Relaxed structures: I4/mcm Ir3Si(101) on P63/mmc Mg(10-10)

2 cells of Ir3Si(101) on 3 of Mg(10-10), with [010] along [0001]; the film is strained by +0.2% and −1.0% in the plane and +0.7% along its normal. The learned potential PET-MAD placed the film on the substrate, for up to three pairs of terminations. DFT then relaxed up to 6 Å on each side of the interface, with the rest of the substrate held and the rest of the film rigid, and the same atoms of each slab alone.

The interface (36 Ir, 30 Mg and 12 Si atoms), relaxed in r2SCAN+rVV10:
78
Lattice="0 5.2365 0 -9.4253 0 0 0 0 38.4" pbc="T T F"
Mg -6.287 3.925 6.915
Mg -3.146 3.925 6.915
Mg -0.004 3.925 6.915
Mg -7.858 1.307 7.679
Mg -4.717 1.307 7.679
Mg -1.575 1.307 7.679
Mg -7.857 3.926 9.605
Mg -4.716 3.926 9.605
Mg -1.574 3.926 9.605
Mg -6.285 1.31 10.457
Mg -3.144 1.31 10.457
Mg -0.002 1.31 10.457
Mg -6.284 3.927 12.311
Mg -3.142 3.927 12.311
Mg 0 3.927 12.311
Mg -7.854 1.309 13.218
Mg -4.713 1.309 13.218
Mg -1.571 1.309 13.218
Mg -7.861 3.888 15.161
Mg -1.586 3.853 15.246
Mg -4.708 3.857 15.328
Mg -3.142 1.208 15.795
Mg -9.398 1.269 15.824
Mg -6.315 1.27 15.787
Mg -0.057 4.359 18.009
Mg -6.344 4.468 18.093
Mg -1.564 1.826 18.241
Mg -4.804 1.887 18.231
Mg -3.072 4.485 18.301
Mg -7.788 1.841 18.393
Ir -8.107 3.986 20.142
Ir -3.357 1.326 20.203
Ir -6.058 0.54 20.384
Ir -1.338 3.16 20.415
Si -1.355 0.252 20.584
Si -6.126 2.891 20.587
Ir -8.706 1.37 20.717
Ir -4.016 3.954 20.654
Ir -4.825 2.018 22.425
Ir -0.106 4.643 22.448
Si -2.714 3.082 22.542
Si -7.41 0.46 22.556
Ir -2.752 0.302 22.675
Ir -7.466 2.948 22.67
Ir -5.317 4.625 22.937
Ir -0.617 2.014 22.95
Ir -6.348 1.311 24.57
Ir -1.638 3.93 24.573
Si -4.206 0.284 24.886
Ir -8.912 0.376 24.902
Si -8.921 2.903 24.893
Ir -4.201 2.994 24.895
Ir -2.064 1.313 25.134
Ir -6.777 3.931 25.134
Ir -7.744 1.992 26.804
Ir -3.031 4.61 26.804
Ir -5.581 0.317 27.023
Si -0.876 0.381 27.045
Ir -0.869 2.935 27.023
Si -5.588 2.999 27.045
Ir -3.412 2.003 27.36
Ir -8.125 4.621 27.36
Ir -9.197 1.328 28.98
Ir -4.484 3.946 28.98
Ir -2.329 0.376 29.228
Ir -7.042 2.994 29.228
Si -7.044 0.28 29.367
Si -2.332 2.898 29.367
Ir -4.891 1.309 29.474
Ir -0.178 3.927 29.474
Ir -1.125 1.953 31.234
Ir -5.838 4.572 31.234
Ir -8.435 0.251 31.387
Ir -3.722 2.869 31.387
Si -3.727 0.472 31.485
Si -8.439 3.09 31.485
Ir -6.38 1.95 31.565
Ir -1.667 4.568 31.565

The strained slab of I4/mcm Ir3Si(101) alone (36 Ir and 12 Si atoms), relaxed in r2SCAN+rVV10:
48
Lattice="0 5.2365 0 -9.4253 0 0 0 0 25.6" pbc="T T F"
Si -1.365 0.144 7.243
Ir -3.443 1.292 7.154
Si -6.077 2.763 7.243
Ir -8.156 3.91 7.154
Ir -6.105 0.363 7.376
Ir -1.392 2.981 7.376
Ir -8.671 1.326 7.549
Ir -3.958 3.944 7.549
Ir -4.873 1.992 9.248
Ir -0.161 4.61 9.248
Si -7.452 0.422 9.45
Ir -2.724 0.317 9.49
Ir -7.436 2.935 9.49
Si -2.74 3.04 9.45
Ir -0.587 1.984 9.776
Ir -5.299 4.603 9.776
Ir -6.347 1.305 11.402
Ir -1.635 3.923 11.402
Si -4.188 0.283 11.709
Ir -8.903 0.366 11.702
Si -8.9 2.901 11.709
Ir -4.19 2.984 11.702
Ir -2.053 1.307 11.966
Ir -6.766 3.925 11.966
Ir -7.732 1.986 13.637
Ir -3.02 4.604 13.637
Ir -5.57 0.311 13.855
Si -0.864 0.375 13.877
Ir -0.857 2.929 13.855
Si -5.577 2.993 13.877
Ir -3.4 1.997 14.193
Ir -8.113 4.615 14.193
Ir -9.186 1.322 15.812
Ir -4.473 3.94 15.812
Ir -2.318 0.37 16.06
Ir -7.03 2.988 16.06
Si -7.033 0.274 16.199
Si -2.32 2.892 16.199
Ir -4.879 1.303 16.306
Ir -0.167 3.921 16.306
Ir -1.113 1.947 18.067
Ir -5.826 4.566 18.067
Ir -8.423 0.244 18.22
Ir -3.711 2.863 18.22
Si -3.715 0.466 18.317
Si -8.428 3.084 18.317
Ir -6.369 1.944 18.397
Ir -1.656 4.562 18.397
